Relaxed structures: PdN2

The amount of Y in PdN2 was varied, by putting it in place of one Pd atom in cells of 24 and 12 atoms. In each cell the atoms and the lattice relaxed.

PdN2 (Pa-3), relaxed in rev-vdW-DF2 (VASP):
{"group": "Pa-3", "cell": {"a": 5.002}, "sites": [["N", "8c", 0.0715, 0.5715, 0.9285], ["Pd", "4a", 0, 0, 0]]}

PdN2 (Pa-3), relaxed in HSE06 (VASP):
{"group": "Pa-3", "cell": {"a": 5.135}, "sites": [["N", "8c", 0.0664, 0.5664, 0.9336], ["Pd", "4a", 0, 0, 0]]}

Y substituting for Pd in PdN2 (Pa-3), 12.5% Y, relaxed in r2SCAN (VASP) (doubtful):
{"group": "R-3", "cell": {"a": 7.199, "c": 17.324}, "sites": [["N", "6c", 0, 0, 0.2137], ["N", "6c", 0, 0, 0.2846], ["N", "18f", 0.032, 0.5963, 0.7407], ["N", "18f", 0.0556, 0.5936, 0.2362], ["Pd", "3b", 0, 0, 0.5], ["Pd", "9d", 0, 0.5, 0.5], ["Pd", "9e", 0, 0.5, 0], ["Y", "3a", 0, 0, 0]]}

Y substituting for Pd in PdN2 (Pa-3), 12.5% Y, relaxed in PBEsol (Quantum ESPRESSO):
{"group": "R-3", "cell": {"a": 7.106, "c": 17.166}, "sites": [["N", "6c", 0, 0, 0.213], ["N", "6c", 0, 0, 0.2856], ["N", "18f", 0.0321, 0.5985, 0.7409], ["N", "18f", 0.0565, 0.5962, 0.236], ["Pd", "3b", 0, 0, 0.5], ["Pd", "9d", 0, 0.5, 0.5], ["Pd", "9e", 0, 0.5, 0], ["Y", "3a", 0, 0, 0]]}

Y substituting for Pd in PdN2 (Pa-3), 12.5% Y, relaxed in rev-vdW-DF2 (VASP):
{"group": "R-3", "cell": {"a": 7.181, "c": 17.322}, "sites": [["N", "6c", 0, 0, 0.2135], ["N", "6c", 0, 0, 0.285], ["N", "18f", 0.0323, 0.5969, 0.7407], ["N", "18f", 0.056, 0.5948, 0.2361], ["Pd", "3b", 0, 0, 0.5], ["Pd", "9d", 0, 0.5, 0.5], ["Pd", "9e", 0, 0.5, 0], ["Y", "3a", 0, 0, 0]]}

Y substituting for Pd in PdN2 (Pa-3), 12.5% Y, relaxed in vdW-DF2 (VASP):
{"group": "R-3", "cell": {"a": 7.633, "c": 18.316}, "sites": [["N", "6c", 0, 0, 0.2168], ["N", "6c", 0, 0, 0.2818], ["N", "18f", 0.0353, 0.587, 0.7395], ["N", "18f", 0.0508, 0.5865, 0.2375], ["Pd", "3b", 0, 0, 0.5], ["Pd", "9d", 0, 0.5, 0.5], ["Pd", "9e", 0, 0.5, 0], ["Y", "3a", 0, 0, 0]]}

Y substituting for Pd in PdN2 (Pa-3), 12.5% Y, relaxed in HSE06 (VASP):
{"group": "R-3", "cell": {"a": 7.27, "c": 17.306}, "sites": [["N", "6c", 0, 0, 0.2141], ["N", "6c", 0, 0, 0.2833], ["N", "18f", 0.0308, 0.594, 0.74], ["N", "18f", 0.0552, 0.5896, 0.2365], ["Pd", "3b", 0, 0, 0.5], ["Pd", "9d", 0, 0.5, 0.5], ["Pd", "9e", 0, 0.5, 0], ["Y", "3a", 0, 0, 0]]}

Y substituting for Pd in PdN2 (Pa-3), 25% Y, relaxed in r2SCAN (VASP) (doubtful):
{"group": "R-3", "cell": {"a": 7.261, "c": 8.737}, "sites": [["N", "6c", 0, 0, 0.4302], ["N", "18f", 0.0339, 0.4373, 0.5188], ["Pd", "9e", 0, 0.5, 0], ["Y", "3a", 0, 0, 0]]}

Y substituting for Pd in PdN2 (Pa-3), 25% Y, relaxed in PBEsol (Quantum ESPRESSO):
{"group": "R-3", "cell": {"a": 7.153, "c": 8.705}, "sites": [["N", "6c", 0, 0, 0.4289], ["N", "18f", 0.0334, 0.4343, 0.5178], ["Pd", "9e", 0, 0.5, 0], ["Y", "3a", 0, 0, 0]]}

Y substituting for Pd in PdN2 (Pa-3), 25% Y, relaxed in rev-vdW-DF2 (VASP):
{"group": "R-3", "cell": {"a": 7.236, "c": 8.752}, "sites": [["N", "6c", 0, 0, 0.4298], ["N", "18f", 0.0342, 0.4365, 0.5186], ["Pd", "9e", 0, 0.5, 0], ["Y", "3a", 0, 0, 0]]}

Y substituting for Pd in PdN2 (Pa-3), 25% Y, relaxed in vdW-DF2 (VASP):
{"group": "R-3", "cell": {"a": 7.711, "c": 8.996}, "sites": [["N", "6c", 0, 0, 0.4337], ["N", "18f", 0.0368, 0.4488, 0.5236], ["Pd", "9e", 0, 0.5, 0], ["Y", "3a", 0, 0, 0]]}
